Relaxed structures from a DFT study of interstitial Ti inside the layer in free-standing monolayer 2H-WSe2

They can include metastable forms and reference structures, such as a clean host or a free molecule. Learned potentials proposed many of the starting structures, and made any amorphous part.

A slab (Se72TiW36, charge -2), relaxed in r2SCAN+rVV10:
109
Lattice="19.7951 0 0 -9.8975 17.143 0 0 0 19" pbc="T T F"
Se -1.67 5.039 7.738
Se 1.655 4.974 7.747
Se -4.772 16.093 7.722
Se 4.775 16.083 7.724
Se 6.581 1.892 7.844
Se 9.899 1.906 7.831
Se 13.218 1.898 7.844
Se -0.02 2.207 7.822
Se 4.924 4.752 7.843
Se 8.236 4.751 7.842
Se 11.549 4.756 7.842
Se 14.861 4.765 7.845
Se 6.6 7.611 7.835
Se 9.895 7.609 7.835
Se 13.193 7.619 7.834
Se -3.325 7.712 7.828
Se 0.009 7.742 7.827
Se 3.321 7.683 7.83
Se -4.945 10.493 7.823
Se -1.639 10.512 7.822
Se 1.649 10.506 7.82
Se 4.953 10.481 7.826
Se 8.244 10.463 7.839
Se 11.556 10.462 7.837
Se -6.547 13.308 7.836
Se -3.249 13.301 7.825
Se 0.005 13.332 7.82
Se 3.256 13.29 7.823
Se 6.557 13.308 7.827
Se 9.915 13.296 7.827
Se -8.12 16.095 7.803
Se -1.609 16.177 7.831
Se 1.618 16.178 7.832
Se 3.222 1.824 7.929
Se 16.587 1.847 7.904
Se 8.197 16.104 7.865
W 9.903 0.001 9.5
Ti 1.266 0.665 9.5
W 18.44 0.814 9.5
W 4.921 2.837 9.5
W 8.247 2.842 9.5
W 11.552 2.845 9.5
W 14.871 2.848 9.499
W 1.659 3.232 9.5
W -1.647 3.335 9.5
W 6.582 5.708 9.5
W 9.893 5.707 9.5
W 13.204 5.717 9.5
W -3.309 5.83 9.5
W 3.286 5.797 9.5
W -0.003 5.87 9.5
W -4.967 8.611 9.5
W -1.654 8.644 9.5
W 1.667 8.639 9.5
W 4.964 8.596 9.5
W 8.247 8.558 9.5
W 11.547 8.558 9.5
W -6.572 11.417 9.5
W -3.282 11.421 9.5
W 0.006 11.448 9.5
W 3.291 11.413 9.5
W 6.579 11.42 9.5
W 9.904 11.408 9.5
W 8.247 14.162 9.5
W 11.574 14.19 9.5
W -4.852 14.269 9.5
W -1.619 14.269 9.5
W 1.633 14.265 9.5
W 4.856 14.257 9.5
W 6.281 16.84 9.5
W -6.279 16.875 9.5
W -3.256 17.092 9.5
W 3.265 17.105 9.5
Se 3.222 1.824 11.071
Se 16.587 1.847 11.095
Se 8.197 16.104 11.135
Se 6.581 1.892 11.156
Se 9.9 1.906 11.169
Se 13.218 1.898 11.156
Se -0.02 2.207 11.179
Se 4.924 4.753 11.157
Se 8.237 4.751 11.158
Se 11.55 4.756 11.157
Se 14.861 4.765 11.154
Se 6.6 7.611 11.165
Se 9.895 7.609 11.165
Se 13.193 7.619 11.166
Se -3.325 7.712 11.171
Se 0.009 7.742 11.172
Se 3.321 7.683 11.17
Se -4.945 10.492 11.176
Se -1.639 10.512 11.178
Se 1.649 10.506 11.179
Se 4.953 10.481 11.174
Se 8.244 10.463 11.161
Se 11.556 10.462 11.162
Se -6.547 13.307 11.164
Se -3.249 13.301 11.174
Se 0.005 13.332 11.179
Se 3.256 13.29 11.176
Se 6.557 13.308 11.172
Se 9.915 13.296 11.172
Se -8.119 16.095 11.197
Se -1.609 16.177 11.169
Se 1.618 16.178 11.168
Se -1.671 5.039 11.262
Se 1.655 4.975 11.253
Se -4.772 16.092 11.278
Se 4.775 16.083 11.275

A slab (Se72TiW36, charge -2), relaxed in r2SCAN+rVV10:
109
Lattice="19.7951 0 0 -9.8975 17.143 0 0 0 19" pbc="T T F"
Se -7.775 15.699 7.313
Se -4.704 16.073 7.795
Se 3.112 1.877 7.924
Se -6.469 13.146 7.926
Se 9.865 13.238 7.909
Se 6.59 1.884 7.954
Se 9.921 1.905 8.034
Se -0.238 2.313 7.988
Se 4.898 4.759 7.964
Se 8.245 4.751 8.009
Se 1.572 4.901 8.018
Se 6.586 7.606 7.995
Se 9.906 7.594 8.038
Se 3.274 7.658 8.018
Se 8.243 10.436 7.99
Se 11.579 10.413 8.02
Se 1.649 10.498 8.038
Se 4.941 10.482 7.994
Se -3.206 13.261 7.996
Se 0.041 13.327 8.031
Se 3.31 13.347 8.03
Se 6.581 13.341 7.978
Se -1.566 16.168 7.999
Se 1.682 16.202 8.05
Se 4.943 16.212 8.018
Se 13.226 1.932 8.113
Se 11.564 4.759 8.093
Se -1.744 4.957 8.143
Se 13.211 7.6 8.109
Se -3.323 7.672 8.14
Se -0.031 7.686 8.098
Se -4.912 10.431 8.066
Se -1.628 10.474 8.075
Se 8.364 16.217 8.098
Se 14.848 4.782 8.167
Se 16.511 1.954 8.252
Ti 1.051 0.309 8.486
W 11.604 14.17 9.438
W -6.376 16.928 9.387
W 4.878 2.815 9.574
W 6.561 5.69 9.645
W 6.595 11.428 9.645
W 9.912 11.395 9.636
W 8.269 14.179 9.644
W -4.876 14.262 9.579
W -3.274 17.091 9.611
W 9.911 -0.001 9.697
W 8.219 2.834 9.654
W 11.528 2.85 9.746
W 1.498 3.04 9.682
W 3.281 5.746 9.666
W 9.871 5.702 9.709
W 8.234 8.548 9.67
W 1.656 8.62 9.72
W 4.95 8.58 9.663
W 11.534 8.554 9.724
W -6.566 11.39 9.695
W -3.277 11.423 9.725
W 3.313 11.435 9.685
W 0.022 11.451 9.723
W -1.612 14.276 9.68
W 1.665 14.289 9.704
W 4.956 14.303 9.69
W 3.305 17.137 9.739
W 14.814 2.884 9.832
W 13.178 5.723 9.794
W -3.346 5.831 9.849
W -0.03 5.826 9.789
W -4.966 8.607 9.788
W -1.654 8.63 9.786
W 6.521 17.028 9.772
W -1.674 3.178 9.905
W 19.048 0.652 10.061
Se -8.446 16.333 10.74
Se 3.208 1.748 11.111
Se 9.988 13.337 11.235
Se -6.609 13.394 11.24
Se 6.514 1.875 11.258
Se 4.911 4.682 11.28
Se 8.186 4.731 11.327
Se 3.327 7.637 11.345
Se 6.578 7.589 11.321
Se 4.974 10.476 11.33
Se 8.251 10.473 11.31
Se 6.614 13.296 11.328
Se -3.296 13.36 11.332
Se -4.95 16.144 11.275
Se -1.66 16.191 11.332
Se 9.837 1.897 11.364
Se 13.152 1.887 11.439
Se 16.491 1.888 11.445
Se 11.488 4.755 11.411
Se 1.687 4.864 11.403
Se 9.855 7.61 11.367
Se 13.154 7.644 11.438
Se 0.033 7.722 11.439
Se -4.953 10.533 11.419
Se -1.627 10.543 11.42
Se 1.685 10.515 11.381
Se 11.532 10.485 11.352
Se 3.323 13.33 11.354
Se 0.017 13.357 11.377
Se 4.896 16.145 11.439
Se 1.637 16.185 11.379
Se 14.803 4.793 11.496
Se -3.326 7.739 11.487
Se 8.167 16.017 11.48
Se -1.691 5.016 11.568
Se 0.008 2.304 11.687

A slab (Se72TiW36, charge -2, net moment 2 μB), relaxed in r2SCAN+rVV10:
109
Lattice="19.7951 0 0 -9.8975 17.143 0 0 0 19" pbc="T T F"
Se 0.013 2.119 7.68
Se -6.408 13.241 7.68
Se 6.399 13.22 7.682
Se 3.304 1.937 7.844
Se 6.605 1.911 7.838
Se 9.903 1.914 7.836
Se 13.204 1.906 7.837
Se -1.662 4.828 7.83
Se 1.668 4.828 7.836
Se 4.959 4.773 7.83
Se 8.256 4.767 7.837
Se 11.547 4.765 7.838
Se 14.845 4.77 7.834
Se -3.289 7.628 7.824
Se 0 7.64 7.827
Se 3.285 7.623 7.82
Se 6.595 7.613 7.836
Se 9.9 7.63 7.838
Se 13.201 7.618 7.835
Se -4.902 10.438 7.833
Se 4.897 10.429 7.841
Se -1.634 10.47 7.827
Se 1.627 10.467 7.825
Se 8.211 10.465 7.835
Se -3.235 13.321 7.837
Se -0.006 13.323 7.819
Se 3.231 13.318 7.842
Se -4.921 16.182 7.845
Se -1.638 16.198 7.83
Se 1.639 16.195 7.836
Se 4.916 16.169 7.832
Se 16.515 1.927 7.854
Se 11.574 10.484 7.853
Se 9.893 13.308 7.874
Se -8.223 16.209 7.873
Se 8.222 16.204 7.873
W 3.347 0.031 9.499
W 6.626 0.002 9.5
W 9.894 0.007 9.5
W 16.421 0.008 9.5
W 0.022 0.492 9.499
W -1.583 2.941 9.499
W 1.62 2.93 9.499
W 4.963 2.885 9.5
W 8.252 2.862 9.5
W 11.555 2.858 9.5
W 14.845 2.875 9.5
W -3.308 5.749 9.5
W 3.322 5.749 9.5
W 6.6 5.712 9.5
W 9.9 5.726 9.5
W 13.197 5.717 9.5
W -0.005 5.757 9.5
W -4.925 8.55 9.5
W 4.919 8.534 9.501
W -1.647 8.576 9.5
W 1.645 8.575 9.5
W 8.236 8.569 9.501
W 11.559 8.566 9.501
W -6.5 11.448 9.501
W -3.266 11.408 9.5
W -0.002 11.428 9.5
W 3.25 11.403 9.501
W 6.517 11.424 9.501
W 9.869 11.364 9.501
W 7.806 14.034 9.501
W -7.813 14.063 9.501
W -4.903 14.228 9.5
W 4.905 14.226 9.5
W -1.609 14.293 9.5
W 1.598 14.283 9.5
Ti 9.885 15.234 9.501
W 3.287 17.138 9.5
Se 16.515 1.927 11.145
Se 11.574 10.484 11.149
Se 9.894 13.309 11.128
Se -8.223 16.209 11.127
Se 8.222 16.204 11.128
Se 3.304 1.937 11.154
Se 6.605 1.911 11.162
Se 9.903 1.914 11.164
Se 13.204 1.906 11.162
Se -1.662 4.827 11.168
Se 1.668 4.827 11.163
Se 4.958 4.773 11.17
Se 8.256 4.766 11.164
Se 11.547 4.765 11.162
Se 14.846 4.77 11.165
Se -3.289 7.627 11.176
Se 0 7.639 11.173
Se 3.285 7.623 11.18
Se 6.595 7.612 11.165
Se 9.9 7.629 11.163
Se 13.201 7.618 11.166
Se -4.902 10.438 11.168
Se 4.897 10.429 11.161
Se -1.635 10.47 11.173
Se 1.627 10.466 11.176
Se 8.211 10.465 11.167
Se -3.235 13.321 11.163
Se -0.006 13.323 11.181
Se 3.231 13.318 11.159
Se -4.921 16.183 11.154
Se -1.638 16.198 11.171
Se 1.639 16.195 11.165
Se 4.916 16.17 11.168
Se 0.013 2.12 11.319
Se -6.408 13.242 11.32
Se 6.399 13.221 11.32

A slab (Se72TiW36, charge -2), relaxed in r2SCAN+rVV10:
109
Lattice="19.7951 0 0 -9.8975 17.143 0 0 0 19" pbc="T T F"
Se -1.607 5.007 7.659
Se -8.032 16.079 7.685
Se 4.719 16.053 7.706
Se 3.333 1.897 7.839
Se 6.618 1.908 7.834
Se 9.901 1.906 7.834
Se 1.659 4.814 7.838
Se 4.961 4.768 7.84
Se 8.262 4.766 7.836
Se 11.569 4.757 7.84
Se 14.858 4.789 7.819
Se 3.313 7.633 7.829
Se 6.609 7.618 7.834
Se 9.902 7.615 7.832
Se 13.193 7.628 7.833
Se 0.015 7.704 7.829
Se -4.931 10.489 7.805
Se -1.655 10.499 7.82
Se 1.636 10.48 7.824
Se 4.941 10.461 7.829
Se 8.251 10.473 7.84
Se 11.555 10.469 7.834
Se -6.545 13.281 7.829
Se -3.285 13.325 7.828
Se -0.028 13.318 7.82
Se 3.233 13.274 7.833
Se 6.556 13.301 7.833
Se 9.92 13.325 7.848
Se -4.878 16.172 7.824
Se -1.653 16.18 7.824
Se 1.565 16.161 7.825
Se 13.206 1.88 7.856
Se 16.506 1.892 7.87
Se 0.03 1.995 7.87
Se -3.322 7.662 7.866
Se 8.166 16.14 7.869
W 18.217 0.921 9.5
W 11.55 2.845 9.5
W 1.735 2.914 9.5
W 4.973 2.856 9.5
W 8.258 2.862 9.499
W 14.844 2.907 9.5
W -1.598 3.403 9.5
W -3.232 5.72 9.5
W 3.314 5.746 9.5
W 6.611 5.718 9.499
W 9.913 5.714 9.499
W 13.209 5.736 9.5
W -0.021 5.821 9.5
W -4.986 8.637 9.499
W -1.644 8.629 9.499
W 1.67 8.604 9.499
W 4.955 8.571 9.499
W 8.254 8.566 9.499
W 11.542 8.569 9.499
W -6.558 11.392 9.499
W -3.297 11.429 9.499
W -0.013 11.432 9.499
W 3.275 11.391 9.499
W 6.575 11.409 9.5
W 9.913 11.419 9.5
W -8.157 14.239 9.5
W 4.855 14.242 9.5
W 8.218 14.2 9.5
W -4.915 14.269 9.499
W -1.649 14.278 9.499
W 1.589 14.258 9.499
Ti -9.415 16.834 9.5
W 6.15 16.875 9.5
W 3.22 17.045 9.5
W -6.498 17.108 9.5
W -3.265 17.136 9.499
W -0.037 17.137 9.499
Se 13.206 1.88 11.143
Se 16.506 1.892 11.131
Se 0.03 1.995 11.131
Se -3.322 7.663 11.133
Se 8.166 16.14 11.131
Se 3.333 1.897 11.161
Se 6.618 1.908 11.165
Se 9.901 1.906 11.165
Se 1.659 4.814 11.162
Se 4.961 4.768 11.159
Se 8.262 4.766 11.163
Se 11.569 4.757 11.159
Se 14.857 4.79 11.18
Se 3.313 7.633 11.17
Se 6.609 7.618 11.165
Se 9.902 7.615 11.167
Se 13.193 7.628 11.165
Se 0.015 7.704 11.17
Se -4.931 10.489 11.194
Se -1.655 10.499 11.178
Se 1.636 10.48 11.175
Se 4.941 10.461 11.17
Se 8.251 10.473 11.159
Se 11.555 10.469 11.165
Se -6.545 13.281 11.169
Se -3.285 13.325 11.17
Se -0.028 13.318 11.179
Se 3.233 13.274 11.166
Se 6.556 13.301 11.167
Se 9.921 13.325 11.152
Se -4.878 16.172 11.175
Se -1.654 16.179 11.175
Se 1.565 16.161 11.174
Se -1.607 5.008 11.341
Se -8.032 16.078 11.315
Se 4.718 16.053 11.294

A slab (Se72TiW36, charge -2), relaxed in HSE06:
109
Lattice="19.7233 0 0 -9.8616 17.0809 0 0 0 19" pbc="T T F"
Se -1.666 5.029 7.745
Se -4.75 16.025 7.732
Se 4.75 16.013 7.732
Se 6.559 1.879 7.847
Se 9.863 1.894 7.835
Se 13.169 1.885 7.847
Se -0.023 2.208 7.833
Se 4.906 4.731 7.848
Se 8.207 4.729 7.845
Se 11.507 4.734 7.845
Se 14.807 4.743 7.849
Se 1.648 4.96 7.757
Se 6.574 7.577 7.838
Se 9.858 7.575 7.838
Se 13.144 7.586 7.837
Se -3.315 7.686 7.83
Se 0.007 7.716 7.828
Se 3.308 7.655 7.832
Se 4.932 10.437 7.829
Se 8.212 10.417 7.843
Se 11.514 10.415 7.841
Se -4.929 10.451 7.826
Se -1.635 10.471 7.825
Se 1.641 10.465 7.823
Se -3.237 13.247 7.827
Se 3.24 13.235 7.825
Se 9.877 13.234 7.83
Se -6.527 13.255 7.842
Se 0.003 13.279 7.823
Se 6.532 13.253 7.833
Se -8.089 16.031 7.808
Se -1.602 16.112 7.833
Se 1.609 16.112 7.835
Se 3.212 1.808 7.936
Se 16.53 1.832 7.911
Se 8.164 16.036 7.876
Ti 1.26 0.657 9.5
W 18.369 0.812 9.5
W 4.907 2.822 9.5
W 8.217 2.827 9.5
W 11.511 2.83 9.499
W 14.814 2.833 9.499
W 1.657 3.215 9.5
W -1.648 3.325 9.5
W 6.559 5.682 9.5
W 9.857 5.68 9.5
W 13.156 5.69 9.499
W -3.303 5.813 9.499
W 3.278 5.78 9.5
W -0.006 5.858 9.499
W 8.216 8.518 9.5
W 11.504 8.519 9.5
W -4.951 8.578 9.499
W -1.65 8.611 9.499
W 1.659 8.606 9.499
W 4.945 8.561 9.5
W -6.549 11.369 9.5
W -3.272 11.375 9.499
W 0.004 11.403 9.499
W 3.276 11.367 9.499
W 6.551 11.37 9.5
W 9.868 11.356 9.5
W 8.22 14.097 9.5
W 11.523 14.13 9.5
W -4.832 14.205 9.5
W -1.614 14.212 9.5
W 1.625 14.208 9.499
W 4.833 14.193 9.499
W -6.259 16.806 9.5
W 6.255 16.773 9.499
W -3.237 17.028 9.5
W 3.246 17.038 9.499
W 0.004 17.075 9.5
Se 3.212 1.808 11.064
Se 16.53 1.832 11.088
Se 14.807 4.743 11.149
Se 8.163 16.036 11.124
Se 6.559 1.879 11.153
Se 9.863 1.894 11.164
Se 13.169 1.885 11.152
Se -0.024 2.208 11.167
Se 4.906 4.732 11.152
Se 8.207 4.729 11.155
Se 11.507 4.734 11.154
Se 1.648 4.961 11.243
Se 6.574 7.577 11.161
Se 9.859 7.575 11.162
Se 13.145 7.585 11.161
Se -3.315 7.686 11.168
Se 0.007 7.717 11.17
Se 3.308 7.655 11.167
Se 4.932 10.437 11.171
Se 8.212 10.417 11.156
Se 11.514 10.415 11.158
Se -4.929 10.451 11.173
Se -1.635 10.471 11.174
Se 1.641 10.465 11.175
Se -3.237 13.246 11.173
Se 3.24 13.235 11.174
Se 9.877 13.234 11.17
Se -6.527 13.255 11.157
Se 0.004 13.279 11.176
Se 6.532 13.253 11.166
Se -8.089 16.031 11.192
Se -1.602 16.112 11.166
Se 1.609 16.112 11.164
Se -1.666 5.03 11.254
Se -4.75 16.025 11.268
Se 4.75 16.013 11.267

A slab (Se72TiW36), relaxed in r2SCAN+rVV10:
109
Lattice="19.7951 0 0 -9.8975 17.143 0 0 0 19" pbc="T T F"
Se 0.518 2.205 6.733
Ti -0.737 1.479 8.447
Se 3.225 1.896 8.848
Se 6.57 1.903 8.822
Se 9.889 1.908 8.815
Se 13.207 1.917 8.819
Se 16.523 1.918 8.812
Se -1.617 4.728 8.845
Se 1.605 4.702 8.848
Se 4.922 4.746 8.823
Se 8.235 4.757 8.816
Se 11.546 4.765 8.814
Se 14.857 4.778 8.823
Se -3.288 7.608 8.828
Se 0.002 7.601 8.834
Se 3.284 7.595 8.822
Se 6.588 7.609 8.816
Se 9.893 7.616 8.813
Se 13.198 7.621 8.817
Se -4.944 10.479 8.818
Se -1.645 10.473 8.822
Se 1.651 10.471 8.82
Se 4.947 10.467 8.815
Se 8.25 10.473 8.814
Se 11.55 10.476 8.817
Se -6.602 13.348 8.828
Se -3.299 13.338 8.822
Se 0.004 13.336 8.817
Se 3.309 13.337 8.815
Se 6.614 13.336 8.82
Se 9.917 13.334 8.823
Se -8.261 16.236 8.845
Se -4.963 16.201 8.834
Se -1.653 16.194 8.82
Se 1.658 16.198 8.815
Se 4.968 16.201 8.816
Se 8.274 16.207 8.813
W 6.595 0.003 10.489
W 9.9 0.004 10.479
W 13.212 0.008 10.478
W 16.507 0.006 10.499
W 1.517 2.78 10.492
W 4.923 2.852 10.496
W 8.235 2.854 10.481
W 11.545 2.86 10.477
W 14.857 2.877 10.489
W -3.29 5.709 10.503
W -0.011 5.699 10.511
W 3.282 5.695 10.496
W 6.584 5.706 10.482
W 9.891 5.712 10.477
W 13.196 5.717 10.482
W -4.947 8.572 10.482
W -1.645 8.572 10.492
W 1.65 8.567 10.489
W 4.94 8.561 10.481
W 8.243 8.567 10.477
W 11.544 8.569 10.48
W -6.597 11.429 10.482
W -3.295 11.431 10.485
W 0.005 11.431 10.484
W 3.304 11.429 10.479
W 6.6 11.425 10.477
W 9.9 11.427 10.482
W -8.248 14.296 10.503
W -4.946 14.289 10.492
W -1.645 14.289 10.484
W 1.658 14.29 10.479
W 4.963 14.295 10.478
W 8.271 14.284 10.49
W -6.616 17.141 10.511
W 0.055 0.029 10.581
W -1.598 2.889 10.581
Se 9.894 1.908 12.143
Se 13.202 1.916 12.142
Se 8.24 4.759 12.143
Se 11.541 4.763 12.143
Se 6.592 7.613 12.143
Se 9.892 7.616 12.143
Se 13.194 7.621 12.146
Se -4.947 10.477 12.147
Se 1.656 10.479 12.147
Se 4.95 10.471 12.143
Se 8.246 10.471 12.143
Se 11.548 10.473 12.146
Se 0.009 13.338 12.146
Se 3.31 13.337 12.141
Se 6.611 13.332 12.142
Se -1.644 16.194 12.147
Se 1.658 16.198 12.141
Se 4.957 16.195 12.148
Se 3.245 1.925 12.151
Se 6.585 1.905 12.153
Se 16.49 1.902 12.171
Se 1.64 4.704 12.15
Se -1.651 4.801 12.21
Se 4.937 4.755 12.154
Se 14.84 4.765 12.157
Se -3.302 7.628 12.154
Se 0.006 7.623 12.161
Se 3.293 7.607 12.153
Se -1.644 10.481 12.151
Se -6.592 13.326 12.154
Se -3.292 13.335 12.151
Se 9.897 13.326 12.157
Se -8.215 16.169 12.21
Se -4.942 16.193 12.161
Se 8.242 16.187 12.171
Se -0.021 1.893 12.267

A slab (Se72TiW36), relaxed in HSE06:
109
Lattice="19.7233 0 0 -9.8616 17.0809 0 0 0 19" pbc="T T F"
Se 0.508 2.194 6.731
Ti -0.723 1.48 8.45
Se 6.547 1.896 8.846
Se 9.854 1.901 8.839
Se 13.158 1.91 8.843
Se 16.462 1.912 8.832
Se 4.906 4.73 8.845
Se 8.206 4.74 8.84
Se 11.504 4.748 8.839
Se 14.802 4.763 8.847
Se 3.272 7.569 8.846
Se 6.565 7.582 8.84
Se 9.858 7.589 8.838
Se 13.151 7.595 8.843
Se -4.926 10.441 8.845
Se -1.639 10.436 8.849
Se 1.645 10.434 8.846
Se 4.93 10.43 8.84
Se 8.22 10.435 8.839
Se 11.509 10.438 8.842
Se -3.286 13.289 8.848
Se 0.005 13.287 8.844
Se 3.297 13.288 8.84
Se 6.59 13.287 8.843
Se 9.883 13.284 8.846
Se -1.647 16.135 8.845
Se 1.652 16.138 8.84
Se 4.951 16.143 8.84
Se 8.244 16.146 8.833
Se 3.216 1.886 8.868
Se -1.614 4.718 8.866
Se 1.598 4.689 8.869
Se -3.277 7.584 8.853
Se 0.001 7.576 8.859
Se -6.575 13.297 8.853
Se -4.943 16.14 8.858
Se -8.227 16.171 8.865
W 6.571 0.002 10.509
W 9.865 0.004 10.501
W 13.165 0.008 10.498
W 16.451 0.008 10.516
W 1.518 2.774 10.509
W 4.905 2.842 10.513
W 8.205 2.844 10.502
W 11.504 2.85 10.498
W 14.804 2.868 10.507
W -3.28 5.69 10.523
W -0.012 5.68 10.53
W 3.27 5.673 10.514
W 6.561 5.685 10.502
W 9.855 5.691 10.499
W 13.148 5.696 10.504
W -4.929 8.542 10.506
W -1.639 8.542 10.515
W 1.644 8.536 10.51
W 4.922 8.53 10.502
W 8.213 8.535 10.499
W 11.502 8.538 10.502
W -6.572 11.387 10.505
W -3.283 11.39 10.508
W 0.005 11.39 10.507
W 3.293 11.388 10.501
W 6.577 11.384 10.498
W 9.864 11.385 10.503
W -8.217 14.242 10.522
W -4.927 14.236 10.514
W -1.638 14.237 10.506
W 1.653 14.239 10.5
W 4.946 14.243 10.498
W 8.243 14.233 10.507
W -6.592 17.077 10.53
W 0.053 0.023 10.592
W -1.597 2.881 10.592
Se 3.231 1.918 12.165
Se 6.56 1.899 12.169
Se 9.858 1.902 12.16
Se 13.156 1.91 12.158
Se 16.431 1.896 12.185
Se 1.634 4.685 12.166
Se 4.919 4.737 12.17
Se 8.21 4.742 12.161
Se 11.5 4.745 12.161
Se 14.786 4.747 12.173
Se -1.645 4.782 12.224
Se -3.29 7.6 12.173
Se 0.006 7.595 12.179
Se 3.282 7.578 12.17
Se 6.569 7.585 12.161
Se 9.856 7.588 12.161
Se 13.146 7.593 12.165
Se -4.929 10.439 12.167
Se -1.638 10.444 12.171
Se 1.651 10.441 12.166
Se 4.933 10.433 12.16
Se 8.216 10.433 12.161
Se 11.506 10.435 12.165
Se -6.568 13.278 12.172
Se -3.279 13.287 12.171
Se 0.01 13.291 12.165
Se 3.3 13.29 12.159
Se 6.589 13.285 12.158
Se 9.861 13.278 12.172
Se -8.186 16.112 12.223
Se -4.924 16.135 12.178
Se -1.637 16.136 12.165
Se 1.654 16.14 12.158
Se 4.942 16.138 12.162
Se 8.215 16.128 12.185
Se -0.019 1.886 12.269

A slab (Se72TiW36, charge +2), relaxed in HSE06:
109
Lattice="19.7233 0 0 -9.8616 17.0809 0 0 0 19" pbc="T T F"
Se -1.663 4.972 7.731
Se -7.965 15.971 7.717
Se -4.75 16.04 7.735
Se 4.722 16.018 7.727
Se 6.565 1.885 7.841
Se 9.854 1.897 7.831
Se 13.141 1.886 7.841
Se -0.005 2.072 7.815
Se 4.92 4.723 7.841
Se 8.21 4.734 7.838
Se 11.497 4.737 7.839
Se 14.786 4.741 7.84
Se 1.646 4.886 7.771
Se -3.319 7.645 7.831
Se 3.302 7.614 7.837
Se 6.577 7.576 7.831
Se 9.854 7.579 7.835
Se 13.132 7.584 7.832
Se 0.006 7.671 7.83
Se -4.927 10.425 7.827
Se -1.64 10.442 7.825
Se 1.633 10.439 7.82
Se 4.923 10.416 7.832
Se 8.221 10.428 7.841
Se 11.496 10.425 7.833
Se -6.505 13.214 7.834
Se -3.246 13.239 7.829
Se 3.23 13.225 7.829
Se 6.497 13.227 7.814
Se -0.006 13.265 7.825
Se -1.608 16.112 7.831
Se 1.588 16.109 7.829
Se 8.075 16.05 7.842
Se 3.208 1.816 7.917
Se 16.495 1.849 7.912
Se 9.856 13.316 7.865
W 9.854 -0.001 9.5
Ti 1.173 0.351 9.5
W 18.324 0.802 9.5
W 4.912 2.821 9.5
W 8.212 2.833 9.5
W 11.496 2.833 9.5
W 14.776 2.845 9.5
W 1.611 3.118 9.5
W -1.619 3.295 9.5
W 3.279 5.715 9.5
W 6.564 5.683 9.499
W 9.853 5.685 9.499
W 13.144 5.691 9.5
W -3.303 5.759 9.5
W 0.005 5.789 9.5
W 4.945 8.535 9.499
W 8.213 8.525 9.499
W 11.497 8.53 9.5
W -1.655 8.571 9.5
W 1.653 8.574 9.5
W 14.765 8.552 9.5
W 3.265 11.349 9.5
W 13.16 11.347 9.5
W -3.276 11.36 9.5
W -0.001 11.381 9.5
W 6.556 11.366 9.5
W 9.867 11.388 9.5
W 8.102 14.138 9.5
W -8.105 14.175 9.5
W -4.863 14.201 9.5
W -1.624 14.211 9.5
W 1.614 14.208 9.5
W 4.85 14.181 9.5
W 6.202 16.803 9.5
W -6.244 16.868 9.5
W -3.246 17.044 9.5
W 3.223 17.04 9.5
Se 3.208 1.816 11.082
Se 16.494 1.849 11.088
Se 9.856 13.316 11.134
Se 6.565 1.885 11.158
Se 9.853 1.897 11.169
Se 13.141 1.886 11.159
Se -0.005 2.072 11.184
Se 4.92 4.723 11.158
Se 8.21 4.734 11.161
Se 11.497 4.737 11.16
Se 14.786 4.741 11.159
Se 1.646 4.886 11.228
Se -3.319 7.646 11.168
Se 3.302 7.614 11.162
Se 6.577 7.576 11.168
Se 9.854 7.579 11.164
Se 13.132 7.584 11.167
Se 0.006 7.671 11.169
Se -4.927 10.425 11.172
Se -1.64 10.442 11.174
Se 1.633 10.439 11.179
Se 4.923 10.416 11.167
Se 8.221 10.428 11.158
Se 11.496 10.425 11.166
Se -6.504 13.214 11.165
Se -3.246 13.239 11.17
Se 3.23 13.225 11.17
Se 6.496 13.227 11.185
Se -0.006 13.265 11.174
Se -1.608 16.112 11.168
Se 1.588 16.109 11.17
Se 8.075 16.05 11.157
Se -1.663 4.972 11.268
Se -7.964 15.971 11.283
Se -4.75 16.039 11.264
Se 4.722 16.018 11.272
